Relaxed structures: R-3m CsICl2(10-11) on F-43m ThNiSn(110)

4 cells of CsICl2(10-11) on 4 of ThNiSn(110), with [01-1-1] along [1-1-1]; the film is strained by +4.9% and +3.7% in the plane and −1.9% along its normal. The learned potential PET-MAD placed the film on the substrate, for up to three pairs of terminations. DFT then relaxed up to 6 Å on each side of the interface, with the rest of the substrate held and the rest of the film rigid, and the same atoms of each slab alone.

The interface (32 Cl, 16 Cs, 16 I, 40 Ni, 40 Sn and 40 Th atoms), relaxed in r2SCAN+rVV10:
184
Lattice="9.2521 6.5422 0 -9.2521 6.5422 0 0 0 56" pbc="T T F"
Sn -6.945 6.664 6.981
Sn -2.319 6.664 6.981
Sn 2.307 6.664 6.981
Sn 6.933 6.664 6.981
Th -2.319 3.347 7.095
Th 2.307 3.347 7.095
Th -2.319 9.889 7.095
Th 2.307 9.889 7.095
Ni -0.005 1.612 7.237
Ni -4.631 8.154 7.237
Ni -0.005 8.154 7.237
Ni 4.621 8.154 7.237
Th -0.003 0.032 9.311
Sn -4.626 3.307 9.349
Sn 0 3.307 9.349
Sn 4.626 3.307 9.349
Ni -2.317 4.886 9.334
Ni 2.309 4.886 9.334
Th -4.629 6.574 9.311
Th -0.003 6.574 9.311
Th 4.623 6.574 9.311
Sn 0 9.849 9.349
Ni -2.317 11.429 9.334
Ni 2.309 11.429 9.334
Ni 0 1.636 11.657
Th -2.313 3.271 11.657
Th 2.313 3.271 11.657
Sn -6.939 6.542 11.657
Sn -2.313 6.542 11.657
Sn 2.313 6.542 11.657
Sn 6.939 6.542 11.657
Ni -4.626 8.178 11.657
Ni 0 8.178 11.657
Ni 4.626 8.178 11.657
Th -2.313 9.813 11.657
Th 2.313 9.813 11.657
Th 0 0 13.97
Sn -4.626 3.271 13.97
Sn 0 3.271 13.97
Sn 4.626 3.271 13.97
Ni -6.939 4.907 13.97
Ni -2.313 4.907 13.97
Ni 2.313 4.907 13.97
Ni 6.939 4.907 13.97
Th -4.626 6.542 13.97
Th 0 6.542 13.97
Th 4.626 6.542 13.97
Sn 0 9.813 13.97
Ni 0 1.636 16.283
Th -2.313 3.271 16.283
Th 2.313 3.271 16.283
Sn -6.939 6.542 16.283
Sn -2.313 6.542 16.283
Sn 2.313 6.542 16.283
Sn 6.939 6.542 16.283
Ni -4.626 8.178 16.283
Ni 0 8.178 16.283
Ni 4.626 8.178 16.283
Th -2.313 9.813 16.283
Th 2.313 9.813 16.283
Th 0 0 18.596
Sn -4.626 3.271 18.596
Sn 0 3.271 18.596
Sn 4.626 3.271 18.596
Ni -6.939 4.907 18.596
Ni -2.313 4.907 18.596
Ni 2.313 4.907 18.596
Ni 6.939 4.907 18.596
Th -4.626 6.542 18.596
Th 0 6.542 18.596
Th 4.626 6.542 18.596
Sn 0 9.813 18.596
Ni 0 1.636 20.909
Th -2.313 3.271 20.909
Th 2.313 3.271 20.909
Sn -6.939 6.542 20.909
Sn -2.313 6.542 20.909
Sn 2.313 6.542 20.909
Sn 6.939 6.542 20.909
Ni -4.626 8.178 20.909
Ni 0 8.178 20.909
Ni 4.626 8.178 20.909
Th -2.313 9.813 20.909
Th 2.313 9.813 20.909
Th 0 0 23.222
Sn -4.626 3.271 23.222
Sn 0 3.271 23.222
Sn 4.626 3.271 23.222
Ni -6.939 4.907 23.222
Ni -2.313 4.907 23.222
Ni 2.313 4.907 23.222
Ni 6.939 4.907 23.222
Th -4.626 6.542 23.222
Th 0 6.542 23.222
Th 4.626 6.542 23.222
Sn 0 9.813 23.222
Th -2.36 3.229 25.515
Th 2.314 3.214 25.474
Th -2.306 9.75 25.467
Th 2.367 9.771 25.508
Sn -6.95 6.518 25.578
Sn -2.3 6.515 25.577
Sn 2.306 6.524 25.577
Sn 6.966 6.518 25.556
Ni -4.627 8.122 25.648
Ni 4.631 8.098 25.55
Ni 0.003 1.589 25.666
Ni 0.011 8.139 25.657
Ni -2.296 11.387 27.548
Sn 4.637 3.505 27.614
Ni -2.26 4.853 27.579
Ni 2.331 4.881 27.592
Ni 2.254 11.402 27.581
Sn 0.021 3.516 27.664
Sn -0.007 10.057 27.654
Sn -4.631 3.301 27.886
Th -4.627 6.508 27.94
Th 4.667 6.69 27.911
Th 0.022 0.107 28.014
Th -0.009 6.662 28
Cl -6.946 5.999 29.697
Cl -2.296 6.037 29.685
Cl 6.896 6.153 29.655
Cl -4.562 8.611 29.797
Cl 0.021 8.691 29.926
I 2.448 5.84 30.117
I 0.123 2.336 30.411
Cs -0.647 5.485 32.745
Cs 2.99 8.992 32.804
Cs -0.575 12.384 32.757
Cs -5.13 9.096 32.951
Cl -6.43 5.861 33.655
I -1.39 8.963 33.653
Cl -1.897 2.385 33.895
Cl 2.713 5.641 33.902
I -4.114 5.743 34.839
I 0.447 2.414 34.93
I 5.094 5.73 34.938
Cl 2.783 2.445 35.981
Cl -1.844 5.716 35.981
Cl 7.408 5.716 35.981
Cl 2.783 8.987 35.981
Cs -3.033 2.437 37.423
Cs -7.659 5.708 37.423
Cs 1.593 5.708 37.423
Cs -3.033 8.979 37.423
Cl 0.404 2.43 38.865
Cl -4.222 5.701 38.865
Cl 5.03 5.701 38.865
Cl 0.404 8.972 38.865
I 2.775 2.435 39.848
I -1.851 5.706 39.848
I 7.401 5.706 39.848
I 2.775 8.977 39.848
Cl 0.523 5.716 40.831
Cl -4.103 8.987 40.831
Cl 5.149 8.987 40.831
Cl 0.523 12.258 40.831
Cs -0.666 2.437 42.273
Cs -5.292 5.708 42.273
Cs 3.96 5.708 42.273
Cs -0.667 8.979 42.273
Cl 2.771 2.43 43.715
Cl -1.855 5.701 43.715
Cl 7.397 5.701 43.715
Cl 2.771 8.972 43.715
I 0.507 5.724 44.712
I 5.133 8.995 44.712
I -4.167 8.958 44.805
I 0.459 12.23 44.805
Cl -1.724 2.464 45.611
Cl 2.902 5.735 45.611
Cl -6.469 5.678 45.895
Cl -1.843 8.949 45.895
Cs 1.573 2.385 47.024
Cs 6.199 5.656 47.024
Cs -2.906 5.678 47.114
Cs 1.72 8.949 47.114
Cl -0.815 0.813 49.071
Cl -5.022 3.743 49.115
Cl 3.811 4.084 49.071
Cl -0.395 7.014 49.115
I -2.922 2.28 49.217
I 1.704 5.552 49.217

The strained slab of R-3m CsICl2(10-11) alone (32 Cl, 16 Cs and 16 I atoms), relaxed in r2SCAN+rVV10:
64
Lattice="9.2521 6.5422 0 -9.2521 6.5422 0 0 0 32" pbc="T T F"
I -1.068 2.594 6.698
I 3.636 5.798 6.698
Cl 1.004 1.082 6.762
Cl -3.15 4.103 6.826
Cl 5.69 4.259 6.786
Cl 1.559 7.317 6.797
Cs 3.469 2.472 8.739
Cs 8.116 5.755 8.729
Cs -0.926 5.837 8.763
Cs 3.717 9.043 8.797
Cl -6.82 5.718 9.997
Cl -2.199 9.012 10.014
Cl -2.297 2.416 10.261
Cl 2.33 5.691 10.252
I 0.091 2.429 11.144
I -4.484 5.726 11.055
I 4.719 5.699 11.142
I 0.138 9.007 11.064
Cl 2.475 2.445 12.126
Cl -2.151 5.716 12.126
Cl 7.101 5.716 12.126
Cl 2.475 8.987 12.126
Cs -3.341 2.437 13.568
Cs -7.967 5.708 13.568
Cs 1.285 5.708 13.568
Cs -3.341 8.979 13.568
Cl 0.097 2.429 15.01
Cl -4.529 5.7 15.01
Cl 4.723 5.7 15.01
Cl 0.097 8.972 15.01
I 2.467 2.434 15.993
I -2.159 5.705 15.993
I 7.093 5.705 15.993
I 2.467 8.977 15.993
Cl 0.216 5.716 16.976
Cl -4.41 8.987 16.976
Cl 4.842 8.987 16.976
Cl 0.216 12.258 16.976
Cs -0.974 2.437 18.417
Cs -5.6 5.708 18.417
Cs 3.652 5.708 18.417
Cs -0.974 8.979 18.417
Cl 2.464 2.429 19.86
Cl -2.162 5.7 19.86
Cl 7.09 5.7 19.86
Cl 2.464 8.972 19.86
I 0.199 5.724 20.856
I -4.475 8.958 20.95
I 4.825 8.995 20.856
I 0.151 12.229 20.95
Cl -2.032 2.463 21.755
Cl 2.594 5.734 21.755
Cl -6.777 5.677 22.04
Cl -2.151 8.948 22.04
Cs 1.265 2.385 23.169
Cs 5.891 5.656 23.169
Cs -3.214 5.677 23.258
Cs 1.412 8.949 23.258
Cl -1.123 0.812 25.215
Cl 3.503 4.083 25.215
Cl -0.703 7.013 25.26
Cl 3.923 10.284 25.26
I 1.396 5.551 25.362
I 6.022 8.822 25.362

The interface (32 Cl, 16 Cs, 16 I, 40 Ni, 40 Sn and 40 Th atoms), relaxed in r2SCAN+rVV10:
184
Lattice="9.2521 6.5422 0 -9.2521 6.5422 0 0 0 57.6" pbc="T T F"
Sn -6.945 6.664 7.146
Sn -2.319 6.664 7.146
Sn 2.307 6.664 7.146
Sn 6.933 6.664 7.146
Th -2.319 3.347 7.26
Th 2.307 3.347 7.26
Th -2.319 9.889 7.26
Th 2.307 9.889 7.26
Ni -0.005 1.612 7.402
Ni -4.631 8.154 7.402
Ni -0.005 8.154 7.402
Ni 4.621 8.154 7.402
Th -0.003 0.032 9.476
Sn -4.626 3.307 9.514
Sn 0 3.307 9.514
Sn 4.626 3.307 9.514
Ni -2.317 4.886 9.499
Ni 2.309 4.886 9.499
Th -4.629 6.574 9.476
Th -0.003 6.574 9.476
Th 4.623 6.574 9.476
Sn 0 9.849 9.514
Ni -2.317 11.429 9.499
Ni 2.309 11.429 9.499
Ni 0 1.636 11.822
Th -2.313 3.271 11.822
Th 2.313 3.271 11.822
Sn -6.939 6.542 11.822
Sn -2.313 6.542 11.822
Sn 2.313 6.542 11.822
Sn 6.939 6.542 11.822
Ni -4.626 8.178 11.822
Ni 0 8.178 11.822
Ni 4.626 8.178 11.822
Th -2.313 9.813 11.822
Th 2.313 9.813 11.822
Th 0 0 14.135
Sn -4.626 3.271 14.135
Sn 0 3.271 14.135
Sn 4.626 3.271 14.135
Ni -6.939 4.907 14.135
Ni -2.313 4.907 14.135
Ni 2.313 4.907 14.135
Ni 6.939 4.907 14.135
Th -4.626 6.542 14.135
Th 0 6.542 14.135
Th 4.626 6.542 14.135
Sn 0 9.813 14.135
Ni 0 1.636 16.448
Th -2.313 3.271 16.448
Th 2.313 3.271 16.448
Sn -6.939 6.542 16.448
Sn -2.313 6.542 16.448
Sn 2.313 6.542 16.448
Sn 6.939 6.542 16.448
Ni -4.626 8.178 16.448
Ni 0 8.178 16.448
Ni 4.626 8.178 16.448
Th -2.313 9.813 16.448
Th 2.313 9.813 16.448
Th 0 0 18.761
Sn -4.626 3.271 18.761
Sn 0 3.271 18.761
Sn 4.626 3.271 18.761
Ni -6.939 4.907 18.761
Ni -2.313 4.907 18.761
Ni 2.313 4.907 18.761
Ni 6.939 4.907 18.761
Th -4.626 6.542 18.761
Th 0 6.542 18.761
Th 4.626 6.542 18.761
Sn 0 9.813 18.761
Ni 0 1.636 21.074
Th -2.313 3.271 21.074
Th 2.313 3.271 21.074
Sn -6.939 6.542 21.074
Sn -2.313 6.542 21.074
Sn 2.313 6.542 21.074
Sn 6.939 6.542 21.074
Ni -4.626 8.178 21.074
Ni 0 8.178 21.074
Ni 4.626 8.178 21.074
Th -2.313 9.813 21.074
Th 2.313 9.813 21.074
Th 0 0 23.387
Sn -4.626 3.271 23.387
Sn 0 3.271 23.387
Sn 4.626 3.271 23.387
Ni -6.939 4.907 23.387
Ni -2.313 4.907 23.387
Ni 2.313 4.907 23.387
Ni 6.939 4.907 23.387
Th -4.626 6.542 23.387
Th 0 6.542 23.387
Th 4.626 6.542 23.387
Sn 0 9.813 23.387
Th -2.316 3.211 25.653
Th 2.321 3.205 25.653
Sn -6.953 6.507 25.735
Sn -2.271 6.534 25.698
Sn 6.942 6.502 25.735
Ni -4.621 8.139 25.714
Th -2.268 9.757 25.666
Th 2.265 9.757 25.685
Ni -0.009 1.568 25.831
Sn 2.275 6.498 25.789
Ni 0.003 8.089 25.781
Ni 4.625 8.111 25.834
Ni -2.326 4.784 27.602
Ni -2.352 11.341 27.741
Sn -4.639 3.501 27.845
Sn 0.004 3.506 27.826
Sn 4.614 3.482 27.843
Ni 2.343 4.788 27.788
Ni 2.347 11.417 27.782
Th -4.589 6.685 28.022
Sn 0.034 9.859 28.026
Th -0.013 13.056 28.127
Th 4.697 6.634 28.177
Th -0.17 6.667 28.364
Cl 2.381 6.346 29.702
Cl -2.661 7.549 29.758
Cl 6.948 5.941 29.854
Cl -0.201 2.039 29.993
I -6.758 5.953 30.305
I 4.869 8.912 30.53
Cl -0.48 5.382 30.715
Cs 1.438 9.03 32.657
Cs 1.601 2.292 32.913
Cs -2.948 5.488 32.934
Cs 5.169 5.608 33.03
Cl -4.179 8.678 33.683
Cl 0.371 12.164 33.867
I 1.316 5.684 34.132
Cl 4.897 8.97 34.104
I -1.867 8.798 34.923
I -6.558 5.598 34.981
I -1.954 2.334 35.074
Cl 0.374 2.32 36.097
Cl -4.252 5.591 36.097
Cl 5 5.591 36.097
Cl 0.374 8.862 36.097
Cs -0.816 5.599 37.538
Cs -5.442 8.87 37.538
Cs 3.81 8.87 37.538
Cs -0.816 12.141 37.538
Cl -2.004 2.335 38.981
Cl -6.63 5.606 38.981
Cl 2.622 5.606 38.981
Cl -2.004 8.877 38.981
I 0.366 2.33 39.963
I -4.26 5.601 39.963
I 4.992 5.601 39.963
I 0.366 8.872 39.963
Cl 2.741 2.32 40.947
Cl -1.885 5.591 40.947
Cl 7.367 5.591 40.947
Cl 2.741 8.862 40.947
Cs -3.075 2.328 42.388
Cs -7.701 5.599 42.388
Cs 1.551 5.599 42.388
Cs -3.075 8.87 42.388
Cl 0.363 2.335 43.831
Cl -4.263 5.606 43.831
Cl 4.989 5.606 43.831
Cl 0.363 8.877 43.831
I 7.361 5.587 44.758
I 2.735 8.858 44.758
I 2.661 2.345 44.979
I -1.965 5.616 44.979
Cl 5.118 8.876 45.714
Cl 0.492 12.147 45.714
Cl 0.349 5.636 46.101
Cl -4.277 8.907 46.101
Cs -0.887 2.102 47.213
Cs -5.513 5.373 47.213
Cs 4.061 5.855 47.237
Cs -0.565 9.126 47.237
Cl 7.217 5.446 48.662
Cl 2.591 8.717 48.662
I 5.029 9.031 49.631
I 0.403 12.303 49.631
Cl -1.872 2.768 50.413
Cl -6.498 6.039 50.413

The strained slab of R-3m CsICl2(10-11) alone (32 Cl, 16 Cs and 16 I atoms), relaxed in r2SCAN+rVV10:
64
Lattice="9.2521 6.5422 0 -9.2521 6.5422 0 0 0 34.56" pbc="T T F"
Cl 6.863 4.965 6.86
Cl 2.235 8.225 6.863
I 4.561 8.574 7.647
I -0.063 11.85 7.646
Cl -2.237 2.381 8.637
Cl -6.861 5.651 8.638
Cs 0.922 1.982 9.933
Cs -3.702 5.253 9.934
Cs 5.903 5.782 10.011
Cs 1.278 9.055 10.01
Cl -4.6 8.74 11.146
Cl 0.023 5.467 11.151
Cl 4.508 8.796 11.546
Cl -0.117 12.068 11.546
I 2.328 5.483 12.265
I -2.297 8.755 12.262
I -2.366 2.266 12.49
I -6.992 5.538 12.49
Cl 0.019 2.243 13.404
Cl -4.607 5.514 13.404
Cl 4.645 5.514 13.404
Cl 0.019 8.786 13.404
Cs -1.17 5.522 14.845
Cs -5.797 8.793 14.845
Cs 3.455 8.793 14.845
Cs -1.17 12.064 14.845
Cl -2.359 2.258 16.288
Cl -6.985 5.529 16.288
Cl 2.267 5.529 16.288
Cl -2.359 8.801 16.288
I 0.012 2.253 17.271
I -4.614 5.524 17.271
I 4.638 5.524 17.271
I 0.012 8.796 17.271
Cl 2.386 2.243 18.254
Cl -2.24 5.514 18.254
Cl 7.012 5.514 18.254
Cl 2.386 8.786 18.254
Cs 1.196 5.522 19.695
Cs -3.43 8.793 19.695
Cs 5.822 8.793 19.695
Cs 1.196 12.064 19.695
Cl 0.008 2.258 21.138
Cl -4.618 5.529 21.138
Cl 4.634 5.529 21.138
Cl 0.008 8.801 21.138
I 7.006 5.511 22.065
I 2.38 8.782 22.065
I 2.306 2.268 22.287
I -2.32 5.539 22.287
Cl 4.763 8.799 23.021
Cl 0.137 12.07 23.021
Cl -0.006 5.559 23.408
Cl -4.632 8.83 23.408
Cs -1.241 2.025 24.52
Cs -5.867 5.296 24.52
Cs 3.706 5.778 24.544
Cs -0.92 9.049 24.544
Cl 6.862 5.369 25.97
Cl 2.236 8.64 25.97
I 4.674 8.955 26.938
I 0.048 12.226 26.938
Cl -2.227 2.691 27.721
Cl -6.853 5.962 27.721
